Relaxed structures: β-Al0.5In0.25Ga1.25O3/β-Al1.5In0.25Ga0.25O3 on β-Ga2O3(−201)

Each layer is strained to the substrate's lattice, and an alloy is one ordered cell. In a superlattice, the layers' middles were held while the interfaces relaxed.

A superlattice of the two layers (Al24Ga18In6O72), relaxed in r2SCAN:
120
Lattice="14.7367 0 0 0 3.039 0 5.9484 0 27.8658" pbc="T T T"
In 5.041 0 0.01
Al 2.174 1.52 0.007
O 10.733 1.52 0.94
O 13.026 0 0.969
O 3.109 0 1.054
O 8.382 0 1.248
O 5.796 1.52 1.196
O 0.793 1.52 1.253
Ga 14.676 0 1.825
Ga 7.495 1.52 1.808
Ga 10.979 1.52 2.788
Ga 3.376 0 2.913
O 10.14 0 3.393
O 2.531 1.52 3.509
O 14.952 0 3.69
O 7.346 1.52 3.664
O 12.591 1.52 3.658
O 5 0 3.791
In 8.474 0 4.719
Ga 13.235 0 4.686
Al 1.142 1.52 4.697
Al 5.647 1.52 4.72
O 1.767 0 5.69
O 14.231 1.52 5.679
O 6.564 0 5.774
O 9.196 1.52 5.928
O 11.764 0 5.974
O 4.259 1.52 5.954
Ga 3.412 0 6.536
Ga 10.89 1.52 6.542
Ga 14.438 1.52 7.525
Ga 6.837 0 7.634
O 13.583 0 8.104
O 5.987 1.52 8.225
O 3.674 0 8.405
O 10.789 1.52 8.395
O 16.047 1.52 8.387
O 8.457 0 8.514
In 11.924 0 9.426
Ga 16.694 0 9.409
Al 4.596 1.52 9.414
Al 9.101 1.52 9.446
O 5.22 0 10.412
O 2.948 1.52 10.398
O 10.016 0 10.48
O 12.635 1.52 10.642
O 15.214 0 10.692
O 7.711 1.52 10.668
Ga 14.331 1.52 11.242
Ga 6.867 0 11.256
Ga 3.18 1.52 12.243
Ga 10.284 0 12.333
O 17.052 0 12.817
O 9.438 1.52 12.913
O 7.148 0 13.124
O 4.791 1.52 13.113
O 14.207 1.52 13.094
O 11.887 0 13.242
Ga 5.464 0 14.129
In 15.347 0 14.104
Al 8.084 1.52 14.139
Al 12.525 1.52 14.171
O 8.754 0 15.1
O 13.449 0 15.221
O 6.46 1.52 15.151
O 16.093 1.52 15.284
O 3.961 0 15.372
O 11.103 1.52 15.383
Al 10.338 0 15.89
Ga 17.79 1.52 15.855
Al 6.635 1.52 16.939
Al 13.676 0 17.011
O 5.846 0 17.425
O 12.897 1.52 17.515
O 10.511 0 17.697
O 17.642 1.52 17.703
O 15.251 0 17.828
O 8.183 1.52 17.787
In 4.074 0 18.686
Al 8.894 0 18.702
Al 11.487 1.52 18.715
Al 15.948 1.52 18.745
O 12.171 0 19.669
O 9.855 1.52 19.701
O 16.888 0 19.789
O 4.851 1.52 19.843
O 7.471 0 19.938
O 14.531 1.52 19.967
Ga 6.553 1.52 20.413
Al 13.762 0 20.466
Al 10.071 1.52 21.493
Al 17.111 0 21.579
O 9.294 0 21.999
O 16.336 1.52 22.086
O 13.948 0 22.271
O 6.357 1.52 22.262
O 11.622 1.52 22.348
O 18.69 0 22.393
In 7.519 0 23.268
Al 12.331 0 23.269
Al 14.928 1.52 23.287
Al 19.389 1.52 23.308
O 15.613 0 24.235
O 13.295 1.52 24.273
O 5.594 0 24.372
O 8.303 1.52 24.42
O 10.914 0 24.505
O 17.974 1.52 24.541
Al 17.201 0 25.035
Ga 10.005 1.52 25.001
Al 13.487 1.52 26.065
Al 5.823 0 26.167
O 12.716 0 26.573
O 19.779 1.52 26.686
O 17.369 0 26.839
O 9.832 1.52 26.851
O 15.035 1.52 26.912
O 7.415 0 26.958
Al 15.724 0 27.837
Al 18.337 1.52 27.85
